Relaxed structures from a DFT study of these cases:
- (cyclopentadienyl)tris(dimethylamido)hafnium adsorbed on a full inhibitor layer of pivalic acid (bound by tBuCOOH → C5H9O2* + ½ H2; 3.4 per nm²) on bare Cu(111)
- the reaction HfCp(NMe2)3 → C11H22HfN3* + H* (by C-H scission; HfCp(NMe2)3 = (cyclopentadienyl)tris(dimethylamido)hafnium) at a full inhibitor layer of pivalic acid (bound by tBuCOOH → C5H9O2* + ½ H2; 3.4 per nm²) on bare Cu(111)
- the reaction [C5H9O2]* + HfCp(NMe2)3 → NMe2* + [C5H9O2]Hf(C5H5)(NMe2)2* (HfCp(NMe2)3 = (cyclopentadienyl)tris(dimethylamido)hafnium) at a full inhibitor layer of pivalic acid (bound by tBuCOOH → C5H9O2* + ½ H2; 3.4 per nm²) on bare Cu(111)
- the reaction HfCp(NMe2)3 → Hf(C5H5)(NMe2)2* + NMe2* (HfCp(NMe2)3 = (cyclopentadienyl)tris(dimethylamido)hafnium) at a full inhibitor layer of pivalic acid (bound by tBuCOOH → C5H9O2* + ½ H2; 3.4 per nm²) on bare Cu(111)
- (cyclopentadienyl)tris(dimethylamido)hafnium adsorbed on a full inhibitor layer of pivalic acid (bound by tBuCOOH → C5H9O2* + ½ H2; 3.4 per nm²), less one molecule per cell, on bare Cu(111)
- the reaction HfCp(NMe2)3 → C11H22HfN3* + H* (by C-H scission; HfCp(NMe2)3 = (cyclopentadienyl)tris(dimethylamido)hafnium) at a full inhibitor layer of pivalic acid (bound by tBuCOOH → C5H9O2* + ½ H2; 3.4 per nm²), less one molecule per cell, on bare Cu(111)
- the reaction [C5H9O2]* + HfCp(NMe2)3 → NMe2* + [C5H9O2]Hf(C5H5)(NMe2)2* (HfCp(NMe2)3 = (cyclopentadienyl)tris(dimethylamido)hafnium) at a full inhibitor layer of pivalic acid (bound by tBuCOOH → C5H9O2* + ½ H2; 3.4 per nm²), less one molecule per cell, on bare Cu(111)

They can include metastable forms and reference structures, such as a clean host or a free molecule. Learned potentials proposed many of the starting structures, and made any amorphous part.

A slab (C36Cu108H68HfN3O10), relaxed in r2SCAN+rVV10 with the first 54 atoms held:
226
Lattice="13.0813 0 0 -6.5407 11.3288 0 0 0 32.5" pbc="T T F"
Cu 2.907 0 6
Cu 7.267 0 6
Cu 11.628 0 6
Cu 0.727 1.259 6
Cu 5.087 1.259 6
Cu 9.448 1.259 6
Cu -1.454 2.518 6
Cu 2.907 2.518 6
Cu 7.267 2.518 6
Cu 0.727 3.776 6
Cu 5.087 3.776 6
Cu 9.448 3.776 6
Cu -1.454 5.035 6
Cu 2.907 5.035 6
Cu 7.267 5.035 6
Cu -3.634 6.294 6
Cu 0.727 6.294 6
Cu 5.087 6.294 6
Cu -1.454 7.553 6
Cu 2.907 7.553 6
Cu 7.267 7.553 6
Cu -3.634 8.811 6
Cu 0.727 8.811 6
Cu 5.087 8.811 6
Cu -5.814 10.07 6
Cu -1.453 10.07 6
Cu 2.907 10.07 6
Cu 1.454 0 8.056
Cu 5.814 0 8.056
Cu 10.174 0 8.056
Cu -0.727 1.259 8.056
Cu 3.634 1.259 8.056
Cu 7.994 1.259 8.056
Cu 1.454 2.518 8.056
Cu 5.814 2.518 8.056
Cu 10.174 2.518 8.056
Cu -0.727 3.776 8.056
Cu 3.634 3.776 8.056
Cu 7.994 3.776 8.056
Cu -2.907 5.035 8.056
Cu 1.454 5.035 8.056
Cu 5.814 5.035 8.056
Cu -0.727 6.294 8.056
Cu 3.634 6.294 8.056
Cu 7.994 6.294 8.056
Cu -2.907 7.553 8.056
Cu 1.454 7.553 8.056
Cu 5.814 7.553 8.056
Cu -5.087 8.811 8.056
Cu -0.727 8.811 8.056
Cu 3.634 8.811 8.056
Cu -2.907 10.07 8.056
Cu 1.454 10.07 8.056
Cu 5.814 10.07 8.056
Cu -0.001 0.007 10.101
Cu 2.166 1.254 10.112
Cu 6.536 1.254 10.096
Cu 10.909 1.279 10.121
Cu 4.34 2.52 10.134
Cu 8.693 2.502 10.111
Cu 2.165 3.739 10.131
Cu 6.527 3.745 10.126
Cu 10.898 3.75 10.092
Cu -0.002 5.001 10.086
Cu 4.387 5.016 10.144
Cu 8.712 5.022 10.075
Cu -2.188 6.286 10.068
Cu 2.177 6.268 10.078
Cu 6.522 6.296 10.131
Cu -0.004 7.546 10.099
Cu 4.355 7.524 10.083
Cu 8.69 7.541 10.111
Cu -2.175 8.818 10.114
Cu 2.153 8.798 10.105
Cu 6.538 8.786 10.091
Cu -0.019 10.037 10.129
Cu -4.369 10.055 10.076
Cu 4.351 10.064 10.059
Cu -2.17 11.304 10.108
Cu 2.171 11.317 10.073
Cu -0.009 2.504 10.169
Cu 5.047 8.842 12.038
Cu 5.093 1.213 12.085
Cu 9.445 1.211 12.107
Cu 9.414 3.774 12.091
Cu 2.897 5.033 12.086
Cu 7.295 5.034 12.079
Cu -1.499 5.053 12.059
Cu 0.719 6.269 12.083
Cu 9.447 6.278 12.107
Cu -1.481 7.516 12.1
Cu 2.893 7.526 12.085
Cu -3.625 8.794 12.108
Cu 7.265 10.043 12.083
Cu 2.899 10.057 12.1
Cu -3.632 11.264 12.072
Cu 0.749 11.291 12.077
Cu 5.049 11.301 12.101
Cu 0.682 1.201 12.189
Cu 7.285 2.446 12.209
Cu 2.904 2.479 12.191
Cu 0.721 3.787 12.184
Cu 5.097 3.758 12.217
Cu 5.076 6.3 12.207
Cu 7.293 7.547 12.227
Cu 0.732 8.747 12.202
Cu 11.567 2.515 12.255
Cu -1.453 10.04 12.286
O 0.836 1.15 14.142
O 2.863 2.112 14.114
O -1.577 3.269 14.123
O 0.479 4.158 14.104
O 4.905 6.935 14.09
O 6.919 7.912 14.146
O 7.163 2.43 14.181
O 5.44 3.862 14.151
O 0.674 8.722 14.167
O -1.02 10.185 14.248
C 5.775 7.672 14.637
C 1.92 1.501 14.691
C 6.428 3.315 14.714
C -0.64 3.942 14.652
H 4.424 9.945 14.691
C -0.059 9.556 14.776
H 7.527 5.708 15.032
H -2.52 5.765 14.965
H -0.954 6.604 14.982
H 6.119 10.303 15.042
H 8.744 4.419 15.066
H -3.038 10.793 15.31
H -4.747 10.323 15.355
H 8.006 0.27 15.467
C 5.204 9.88 15.459
C 7.955 4.91 15.642
C -1.628 5.965 15.563
H 2.413 10.103 15.565
H 3.307 7.918 15.764
C 5.402 8.423 15.914
C -3.962 10.864 15.887
C -0.92 4.657 15.975
C 2.167 1.003 16.113
C 6.886 3.88 16.059
H 5.246 5.283 16.128
H 1.028 5.614 16.076
C 1.646 10.697 16.058
H 4.173 1.821 16.151
C 0.354 9.877 16.215
H 10.327 3.56 16.345
H 4.885 10.49 16.307
H 5.595 0.27 16.385
H 8.345 2.316 16.429
H 0.056 0.613 16.452
H 8.413 5.36 16.527
H -1.937 6.507 16.461
H 1.328 7.949 16.469
C 4.1 7.91 16.512
H 7.483 8.652 16.456
C 0.377 5.003 16.701
C 3.284 1.796 16.778
C 5.741 4.572 16.786
H 2.967 2.828 16.943
C 7.526 2.816 16.943
C -1.843 3.832 16.87
H 4.195 6.892 16.891
C 6.55 8.34 16.919
H -3.806 10.38 16.854
C -0.696 10.699 16.942
C 0.903 1.057 16.967
H 0.93 4.105 16.979
C 0.623 8.589 16.99
H 2.014 11 17.043
H 4.997 3.851 17.124
H -0.3 8.028 17.14
H -1.612 10.125 17.087
H 0.651 2.086 17.221
H 6.797 2.062 17.245
H -1.357 2.911 17.197
H 6.671 7.32 17.288
H 3.801 8.556 17.342
H 0.143 5.556 17.615
H 3.539 1.352 17.744
H 6.122 5.097 17.667
H 7.923 3.288 17.847
H -2.109 4.416 17.755
H -3.836 8.144 17.792
H 6.35 8.987 17.777
H 1.071 0.513 17.901
H -0.316 10.989 17.925
H 1.035 8.834 17.974
C -3.472 7.511 18.588
H 8.012 5.965 18.744
C 8.955 6.358 19.091
H -3.446 10.356 19.076
H -1.561 8.483 19.188
C -2.274 7.683 19.317
H 5.442 7.274 19.503
H 5.594 9.754 19.703
C -3.242 10.852 20.028
H -2.184 11.161 20.024
H 2.695 0.445 20.052
C -3.328 5.815 20.123
C -2.184 6.636 20.264
C 5.948 7.244 20.48
H 6.463 6.282 20.563
C 6.159 9.613 20.638
H 9.527 4.936 20.709
N 6.868 8.35 20.653
H 6.856 10.444 20.746
H -1.378 6.485 20.965
Hf -4.217 8.074 20.959
N -3.555 9.991 21.148
H 5.163 7.256 21.251
H 5.427 9.668 21.459
C -3.306 10.676 22.402
H 2.621 0.257 22.487
H -2.255 10.991 22.488
N -4.225 7.415 22.888
H -2.127 7.271 23.017
H 6.782 7.487 23.187
H -3.542 10.028 23.245
C -3.021 7.035 23.598
C 7.687 7.181 23.711
H -3 5.959 23.834
H 7.587 6.118 23.983
H -2.938 7.576 24.552
H 7.744 7.747 24.652

A slab (C36Cu108H68HfN3O10), relaxed in r2SCAN+rVV10 with the first 54 atoms held:
226
Lattice="13.0813 0 0 -6.5407 11.3288 0 0 0 32.5" pbc="T T F"
Cu 2.907 0 6
Cu 7.267 0 6
Cu 11.628 0 6
Cu 0.727 1.259 6
Cu 5.087 1.259 6
Cu 9.448 1.259 6
Cu -1.454 2.518 6
Cu 2.907 2.518 6
Cu 7.267 2.518 6
Cu 0.727 3.776 6
Cu 5.087 3.776 6
Cu 9.448 3.776 6
Cu -1.454 5.035 6
Cu 2.907 5.035 6
Cu 7.267 5.035 6
Cu -3.634 6.294 6
Cu 0.727 6.294 6
Cu 5.087 6.294 6
Cu -1.454 7.553 6
Cu 2.907 7.553 6
Cu 7.267 7.553 6
Cu -3.634 8.811 6
Cu 0.727 8.811 6
Cu 5.087 8.811 6
Cu -5.814 10.07 6
Cu -1.453 10.07 6
Cu 2.907 10.07 6
Cu 1.454 0 8.056
Cu 5.814 0 8.056
Cu 10.174 0 8.056
Cu -0.727 1.259 8.056
Cu 3.634 1.259 8.056
Cu 7.994 1.259 8.056
Cu 1.454 2.518 8.056
Cu 5.814 2.518 8.056
Cu 10.174 2.518 8.056
Cu -0.727 3.776 8.056
Cu 3.634 3.776 8.056
Cu 7.994 3.776 8.056
Cu -2.907 5.035 8.056
Cu 1.454 5.035 8.056
Cu 5.814 5.035 8.056
Cu -0.727 6.294 8.056
Cu 3.634 6.294 8.056
Cu 7.994 6.294 8.056
Cu -2.907 7.553 8.056
Cu 1.454 7.553 8.056
Cu 5.814 7.553 8.056
Cu -5.087 8.811 8.056
Cu -0.727 8.811 8.056
Cu 3.634 8.811 8.056
Cu -2.907 10.07 8.056
Cu 1.454 10.07 8.056
Cu 5.814 10.07 8.056
Cu 13.077 0.001 10.1
Cu 2.164 1.247 10.112
Cu 6.531 1.247 10.093
Cu 10.904 1.272 10.111
Cu 4.338 2.513 10.133
Cu 8.687 2.491 10.102
Cu 2.166 3.735 10.122
Cu 6.522 3.737 10.123
Cu 10.889 3.749 10.087
Cu -0.015 4.994 10.097
Cu 4.386 5.009 10.143
Cu 8.706 5.017 10.07
Cu -2.186 6.266 10.083
Cu 2.173 6.261 10.073
Cu 6.515 6.293 10.124
Cu -0.007 7.542 10.097
Cu 4.351 7.518 10.083
Cu 8.688 7.536 10.104
Cu -2.179 8.807 10.11
Cu 2.148 8.791 10.103
Cu 6.533 8.782 10.089
Cu -4.373 10.049 10.076
Cu -0.024 10.03 10.127
Cu 4.347 10.058 10.058
Cu -2.176 11.295 10.106
Cu 2.167 11.308 10.071
Cu -0.007 2.5 10.153
Cu 5.041 8.841 12.039
Cu 5.087 1.202 12.084
Cu 9.443 1.207 12.104
Cu 9.381 3.76 12.074
Cu -1.522 5.031 12.11
Cu 2.901 5.03 12.082
Cu 7.278 5.033 12.07
Cu 0.716 6.264 12.076
Cu 9.428 6.276 12.099
Cu -1.486 7.504 12.099
Cu 2.888 7.521 12.083
Cu -3.631 8.787 12.104
Cu 7.26 10.044 12.084
Cu 2.895 10.051 12.099
Cu -3.639 11.258 12.076
Cu 0.745 11.284 12.074
Cu 5.043 11.302 12.1
Cu 0.676 1.202 12.19
Cu 7.272 2.434 12.204
Cu 2.908 2.47 12.188
Cu 11.569 2.504 12.205
Cu 0.748 3.775 12.174
Cu 5.096 3.75 12.228
Cu 5.071 6.297 12.208
Cu 7.283 7.547 12.216
Cu 0.727 8.739 12.207
Cu -1.458 10.026 12.279
O -1.593 3.714 13.916
O 0.804 1.194 14.15
O 2.844 2.129 14.114
O 0.587 4.158 14.13
O 4.907 6.924 14.096
O 6.901 7.943 14.128
O 7.214 2.455 14.179
O 5.475 3.869 14.163
O 0.709 8.783 14.177
O -1.021 10.205 14.239
C -0.584 4.163 14.577
C 5.765 7.682 14.63
C 1.892 1.539 14.697
C 6.477 3.337 14.715
H 4.436 9.97 14.698
C -0.038 9.615 14.771
H 8.755 4.535 15.003
H 7.486 5.769 15.014
H -2.498 5.969 14.98
H -0.937 6.816 14.989
H 6.131 10.309 15.062
H -3.071 10.846 15.325
H 8.057 0.337 15.396
H -4.775 10.367 15.391
C 5.21 9.89 15.47
H 2.44 10.16 15.547
C 7.964 4.988 15.607
C -1.593 6.153 15.563
H 3.295 7.948 15.757
C -0.874 4.836 15.913
C 5.396 8.428 15.91
C -3.99 10.918 15.911
C 6.95 3.916 16.05
C 1.681 10.781 16.017
C 2.134 1.057 16.124
H 1.077 5.78 16.06
H 4.145 1.864 16.162
H 10.374 3.719 16.221
H 5.256 5.251 16.178
C 0.378 9.985 16.198
H 5.655 0.407 16.303
H 4.892 10.493 16.323
H 8.477 2.406 16.37
H 7.478 8.634 16.446
H 0.016 0.7 16.451
H 8.43 5.454 16.479
H -1.879 6.661 16.487
C 4.09 7.916 16.502
H 1.335 8.06 16.524
C 0.423 5.144 16.656
C 3.251 1.857 16.782
C -1.795 3.959 16.762
C 5.8 4.555 16.815
H 2.942 2.895 16.923
C 7.657 2.875 16.91
H 0.971 4.23 16.887
H 4.177 6.888 16.855
C 6.543 8.33 16.914
H -3.82 10.443 16.881
C -0.664 10.845 16.888
C 0.87 1.122 16.975
H -1.309 3.021 17.036
C 0.634 8.724 17.02
H -1.595 10.296 17.031
H 2.05 11.11 16.993
H 6.966 2.093 17.23
H 0.637 2.154 17.24
H 5.097 3.8 17.168
H -0.293 8.176 17.192
H 6.656 7.308 17.28
H 3.8 8.545 17.347
H 0.191 5.655 17.593
H -2.062 4.492 17.677
H 6.184 5.089 17.689
H 3.495 1.433 17.76
H 8.062 3.359 17.803
H -3.881 8.219 17.766
H 6.353 8.976 17.773
H 1.022 0.566 17.904
H -0.294 11.153 17.87
H 1.048 9.002 17.994
C -3.439 7.634 18.559
H 8.23 5.918 18.737
C 9.13 6.414 19.069
H -1.641 8.816 19.133
H -3.725 10.513 19.124
C -2.257 7.941 19.271
H 5.45 7.196 19.494
H 5.486 9.679 19.656
H 4.102 0.019 20.009
C -3.086 5.971 20.093
C -3.479 10.99 20.076
H 2.42 0.551 20.167
C -2.04 6.916 20.221
C 6.003 7.199 20.447
H 6.575 6.268 20.504
N 6.867 8.356 20.573
C 6.093 9.578 20.571
H 6.747 10.448 20.644
H 9.869 5.077 20.686
H -1.219 6.873 20.921
Hf -4.206 8.138 20.899
N -3.672 10.081 21.184
H 5.256 7.169 21.255
H 5.388 9.608 21.417
C -3.368 10.724 22.445
H -2.33 11.09 22.474
H 2.522 0.266 22.617
H -2.391 6.198 22.804
N -4.15 7.354 22.785
H 7.121 8.353 23.207
H -3.503 10.029 23.274
C -3.217 6.476 23.456
C 7.847 7.7 23.693
H 9.374 5.551 23.798
H 7.316 6.802 24.043
H -2.79 6.957 24.349
H 8.226 8.218 24.587

A slab (C25Cu108H45O10), relaxed in r2SCAN+rVV10 with the first 54 atoms held:
188
Lattice="13.0813 0 0 -6.5407 11.3288 0 0 0 25" pbc="T T F"
Cu 2.907 0 6
Cu 7.267 0 6
Cu 11.628 0 6
Cu 0.727 1.259 6
Cu 5.087 1.259 6
Cu 9.448 1.259 6
Cu -1.454 2.518 6
Cu 2.907 2.518 6
Cu 7.267 2.518 6
Cu 0.727 3.776 6
Cu 5.087 3.776 6
Cu 9.448 3.776 6
Cu -1.454 5.035 6
Cu 2.907 5.035 6
Cu 7.267 5.035 6
Cu -3.634 6.294 6
Cu 0.727 6.294 6
Cu 5.087 6.294 6
Cu -1.454 7.553 6
Cu 2.907 7.553 6
Cu 7.267 7.553 6
Cu -3.634 8.811 6
Cu 0.727 8.811 6
Cu 5.087 8.811 6
Cu -5.814 10.07 6
Cu -1.453 10.07 6
Cu 2.907 10.07 6
Cu 1.454 0 8.056
Cu 5.814 0 8.056
Cu 10.174 0 8.056
Cu -0.727 1.259 8.056
Cu 3.634 1.259 8.056
Cu 7.994 1.259 8.056
Cu 1.454 2.518 8.056
Cu 5.814 2.518 8.056
Cu 10.174 2.518 8.056
Cu -0.727 3.776 8.056
Cu 3.634 3.776 8.056
Cu 7.994 3.776 8.056
Cu -2.907 5.035 8.056
Cu 1.454 5.035 8.056
Cu 5.814 5.035 8.056
Cu -0.727 6.294 8.056
Cu 3.634 6.294 8.056
Cu 7.994 6.294 8.056
Cu -2.907 7.553 8.056
Cu 1.454 7.553 8.056
Cu 5.814 7.553 8.056
Cu -5.087 8.811 8.056
Cu -0.727 8.811 8.056
Cu 3.634 8.811 8.056
Cu -2.907 10.07 8.056
Cu 1.454 10.07 8.056
Cu 5.814 10.07 8.056
Cu 2.163 1.231 10.128
Cu 6.538 1.229 10.097
Cu 10.908 1.26 10.105
Cu 4.37 2.516 10.108
Cu 8.706 2.506 10.075
Cu 2.143 3.751 10.108
Cu 6.53 3.776 10.117
Cu 10.91 3.751 10.096
Cu 0.002 5.008 10.071
Cu 4.368 4.992 10.101
Cu 8.708 5.026 10.084
Cu -2.181 6.276 10.065
Cu 2.183 6.271 10.071
Cu 6.542 6.276 10.092
Cu 0 7.544 10.094
Cu 4.364 7.549 10.089
Cu 8.707 7.555 10.076
Cu -2.195 8.81 10.07
Cu 2.169 8.806 10.122
Cu 6.516 8.82 10.121
Cu 0.005 10.049 10.118
Cu 4.33 10.042 10.131
Cu -2.225 11.318 10.114
Cu 2.177 11.305 10.094
Cu 6.549 11.309 10.138
Cu -0.014 2.492 10.163
Cu -4.389 10.079 10.171
Cu 5.096 1.226 12.096
Cu 9.428 1.273 12.077
Cu 2.923 2.527 12.075
Cu 7.276 2.493 12.098
Cu 9.435 3.769 12.073
Cu 2.922 5.01 12.104
Cu 7.315 5.042 12.148
Cu -1.461 5.077 12.055
Cu -3.61 6.305 12.081
Cu 0.748 6.27 12.071
Cu 5.076 6.263 12.069
Cu 2.895 7.483 12.09
Cu 7.281 7.53 12.079
Cu -1.479 7.553 12.079
Cu -3.619 8.78 12.118
Cu -1.467 10.041 12.096
Cu 5.044 11.321 12.08
Cu 7.243 0.014 12.154
Cu 0.7 1.231 12.197
Cu 11.564 2.488 12.24
Cu 0.733 3.775 12.191
Cu 0.707 8.716 12.175
Cu 5.025 8.751 12.183
Cu 7.242 10.003 12.247
Cu 2.866 10.071 12.201
Cu 5.109 3.74 12.253
Cu -3.614 11.314 12.282
O -0.188 4.59 13.86
O 1.845 10.71 13.949
O 0.879 1.471 14.135
O 7.33 5.172 14.106
O 4.93 8.863 14.148
O 2.87 0.447 14.229
O -1.74 3.02 14.199
O 5.652 3.694 14.197
O 0.813 8.745 14.173
O 6.98 9.767 14.195
C -1.128 4.054 14.557
H -1.908 6.631 14.622
C 1.088 9.898 14.591
C 1.948 1.15 14.732
C 6.407 4.568 14.719
C 5.893 9.429 14.744
H 9.732 5.587 14.755
H 3.589 3.165 15.063
H 1.913 3.762 15.124
H -1.597 10.26 15.125
H 6.454 1.027 15.198
C -2.47 5.966 15.286
H 12.12 0.598 15.424
H 4.033 5.219 15.444
H 4.948 6.72 15.414
H 4.014 11.11 15.542
C 2.687 3.223 15.676
C -1.574 4.824 15.803
H 0.181 6.105 15.851
H -1.014 8.753 15.856
C -0.994 9.839 15.936
C 0.448 10.36 15.898
C 7.019 0.553 16.007
H 8.041 0.935 15.969
C 4.777 5.802 15.978
H 7.337 6.797 16.041
C 4.985 11.24 16.028
C 2.2 1.825 16.084
C 6.092 5.017 16.142
H -2.822 6.56 16.135
H 9.831 3.508 16.217
C 5.675 9.868 16.192
H 4.206 1.045 16.307
H 0.136 2.425 16.316
H 3.869 8.674 16.395
H -5.364 10.586 16.374
C -0.376 5.45 16.523
H 5.223 3.089 16.65
H 2.92 3.789 16.58
C 10.697 3.925 16.734
C 7.179 5.935 16.691
H 8.128 5.405 16.782
C 3.286 1.116 16.883
C 0.939 2.009 16.921
H 0.304 4.692 16.91
C 7.017 9.955 16.912
H -1.457 10.131 16.881
H 11.362 0.361 17.011
H 6.569 0.854 16.955
H 4.374 6.068 16.957
H 1.291 8.654 16.966
C 4.75 8.946 16.975
H 7.464 8.962 16.992
H -1.785 3.094 17.109
C 5.922 3.811 17.063
C 1.239 9.741 17.059
H 2.252 10.139 17.098
H 2.983 0.104 17.159
H 6.88 3.31 17.217
H 5.267 8.036 17.271
H 0.591 1.079 17.359
H -0.739 6.045 17.365
H 10.35 4.509 17.59
H 1.159 2.701 17.738
H 6.89 6.289 17.684
H 3.487 1.674 17.801
H 4.427 9.456 17.886
H 6.878 10.341 17.925
H 5.552 4.141 18.037
H 0.739 9.986 17.999

A slab (C36Cu108H68HfN3O10), relaxed in r2SCAN+rVV10 with the first 54 atoms held:
226
Lattice="13.0813 0 0 -6.5407 11.3288 0 0 0 32.5" pbc="T T F"
Cu 2.907 0 6
Cu 7.267 0 6
Cu 11.628 0 6
Cu 0.727 1.259 6
Cu 5.087 1.259 6
Cu 9.448 1.259 6
Cu -1.454 2.518 6
Cu 2.907 2.518 6
Cu 7.267 2.518 6
Cu 0.727 3.776 6
Cu 5.087 3.776 6
Cu 9.448 3.776 6
Cu -1.454 5.035 6
Cu 2.907 5.035 6
Cu 7.267 5.035 6
Cu -3.634 6.294 6
Cu 0.727 6.294 6
Cu 5.087 6.294 6
Cu -1.454 7.553 6
Cu 2.907 7.553 6
Cu 7.267 7.553 6
Cu -3.634 8.811 6
Cu 0.727 8.811 6
Cu 5.087 8.811 6
Cu -5.814 10.07 6
Cu -1.453 10.07 6
Cu 2.907 10.07 6
Cu 1.454 0 8.056
Cu 5.814 0 8.056
Cu 10.174 0 8.056
Cu -0.727 1.259 8.056
Cu 3.634 1.259 8.056
Cu 7.994 1.259 8.056
Cu 1.454 2.518 8.056
Cu 5.814 2.518 8.056
Cu 10.174 2.518 8.056
Cu -0.727 3.776 8.056
Cu 3.634 3.776 8.056
Cu 7.994 3.776 8.056
Cu -2.907 5.035 8.056
Cu 1.454 5.035 8.056
Cu 5.814 5.035 8.056
Cu -0.727 6.294 8.056
Cu 3.634 6.294 8.056
Cu 7.994 6.294 8.056
Cu -2.907 7.553 8.056
Cu 1.454 7.553 8.056
Cu 5.814 7.553 8.056
Cu -5.087 8.811 8.056
Cu -0.727 8.811 8.056
Cu 3.634 8.811 8.056
Cu -2.907 10.07 8.056
Cu 1.454 10.07 8.056
Cu 5.814 10.07 8.056
Cu -0.009 7.534 10.048
Cu 2.168 1.232 10.139
Cu 6.532 1.237 10.074
Cu 10.898 1.253 10.115
Cu 4.37 2.524 10.113
Cu 8.718 2.492 10.08
Cu 10.913 3.745 10.08
Cu 2.142 3.753 10.111
Cu 6.527 3.787 10.122
Cu 0.008 5.019 10.093
Cu 4.363 4.998 10.098
Cu 8.702 5.027 10.087
Cu -2.177 6.291 10.07
Cu 2.173 6.275 10.078
Cu 6.544 6.281 10.097
Cu 4.365 7.552 10.09
Cu 8.709 7.558 10.078
Cu -2.186 8.798 10.085
Cu 2.166 8.801 10.117
Cu 6.524 8.824 10.135
Cu -0.009 10.043 10.094
Cu 4.342 10.039 10.117
Cu -6.522 11.311 10.141
Cu -2.23 11.319 10.115
Cu 2.179 11.306 10.089
Cu -0.008 2.489 10.168
Cu -4.383 10.08 10.189
Cu -1.485 5.049 12.033
Cu 5.091 1.241 12.093
Cu 9.418 1.251 12.115
Cu 2.921 2.532 12.081
Cu 7.258 2.491 12.053
Cu 9.437 3.772 12.053
Cu 2.905 5.024 12.096
Cu -3.603 6.305 12.081
Cu 0.734 6.312 12.124
Cu 5.07 6.269 12.058
Cu 2.896 7.496 12.098
Cu 7.292 7.526 12.088
Cu -3.603 8.772 12.126
Cu -1.473 10.052 12.105
Cu 0.661 11.294 12.098
Cu 5.077 11.297 12.06
Cu 0.724 1.224 12.214
Cu 11.572 2.476 12.21
Cu 0.72 3.792 12.203
Cu 7.313 5.038 12.179
Cu -1.448 7.549 12.155
Cu 5.05 8.749 12.198
Cu 0.691 8.767 12.156
Cu 2.866 10.001 12.168
Cu 5.096 3.753 12.269
Cu 7.27 9.995 12.287
Cu -3.601 11.317 12.327
H -0.004 7.497 13.117
O 2.267 11.235 13.707
O -0.025 4.336 14.02
H 7.69 2.406 14.141
O 0.925 1.444 14.168
O 11.355 2.892 14.193
O 7.206 5.295 14.152
O 4.939 8.909 14.174
O 5.431 3.937 14.263
O 7.017 9.743 14.286
O 2.91 0.425 14.351
H 5.866 0.755 14.589
C -1.032 3.849 14.621
H -2.161 6.248 14.584
H -0.887 8.797 14.717
C 1.967 1.13 14.807
H 9.298 2.203 14.85
C 6.219 4.79 14.755
C 5.892 9.467 14.787
H 9.649 5.066 14.938
C 1.744 10.987 14.877
C 8.232 2.19 15.074
H 2.022 3.73 15.085
H 3.674 3.104 15.222
H 10.662 0.001 15.349
H 12.29 0.668 15.295
O 1.614 9.853 15.327
C -2.567 5.586 15.357
H 4.626 6.935 15.383
H -2.79 9.88 15.404
H 3.813 5.379 15.513
C 6.244 0.79 15.618
C 7.771 0.869 15.665
C 2.72 3.204 15.74
H 0.094 6.053 15.722
H 8.005 3.013 15.755
C -0.66 8.567 15.761
C 11.6 0.082 15.898
C -1.501 4.606 15.875
H 7.067 7.14 15.899
H -3.462 8.328 15.949
C 4.534 6.035 15.993
H 0.327 8.19 15.98
H 5.824 1.678 16.088
H -0.649 11.232 16.148
C 2.151 1.845 16.161
H 0.107 2.52 16.229
C 5.891 5.331 16.154
H -2.911 6.205 16.189
C -2.861 9.191 16.248
C 5.6 10.001 16.196
H 3.658 9.041 16.324
H 10.288 2.964 16.47
C -0.34 5.388 16.469
H -5.422 10.591 16.494
H 3.992 0.777 16.584
H 2.871 3.812 16.637
C 6.96 6.318 16.609
H 7.927 5.816 16.685
N -1.531 8.729 16.685
H 11.413 0.613 16.834
H 0.451 4.724 16.812
C 0.849 2.103 16.9
H 5.083 3.439 16.866
C 10.93 3.708 16.931
H 4.146 6.32 16.975
C 4.527 9.231 16.954
C 6.882 10.042 17.019
C 8.224 0.753 17.123
C 3.116 1.149 17.105
H -3.367 9.692 17.067
H 9.308 0.819 17.215
C 5.784 4.205 17.184
H 7.247 9.029 17.202
H 0.438 1.202 17.345
H -0.689 5.976 17.322
H 4.909 8.285 17.335
H 6.756 3.737 17.363
H 1.898 7.211 17.368
H -1.41 3.193 17.543
H 1.353 11.133 17.546
H 2.624 0.315 17.612
H 10.311 4.321 17.594
H 6.697 6.721 17.592
H 7.783 1.568 17.703
H 1.041 2.816 17.708
H 1.357 8.849 17.752
H 4.207 9.834 17.811
H 3.44 1.854 17.878
H 6.692 10.512 17.989
H 5.434 4.619 18.135
H -3.741 6.975 18.092
C 1.652 7.887 18.198
H 2.572 8.079 18.764
H 5.76 0.909 18.873
H 1.349 5.364 18.911
Hf -1.002 8.485 18.854
H -2.129 11.117 18.887
C -3.231 7.284 18.992
N 0.609 7.326 19.056
H -4 9.355 19.296
C 5.33 0.059 19.417
H -1.997 5.51 19.506
N -0.288 10.271 19.466
C -3.366 8.545 19.627
C 1.051 6.098 19.671
C -2.324 6.511 19.746
H 7.96 0.125 19.831
C 0.892 10.585 20.244
H 0.261 5.657 20.277
H 1.922 6.275 20.315
H 1.58 9.74 20.256
H 5.048 0.405 20.424
C -1.887 7.294 20.842
C -2.542 8.549 20.777
H 0.626 10.825 21.284
H -2.422 9.367 21.471
H -1.176 6.995 21.598
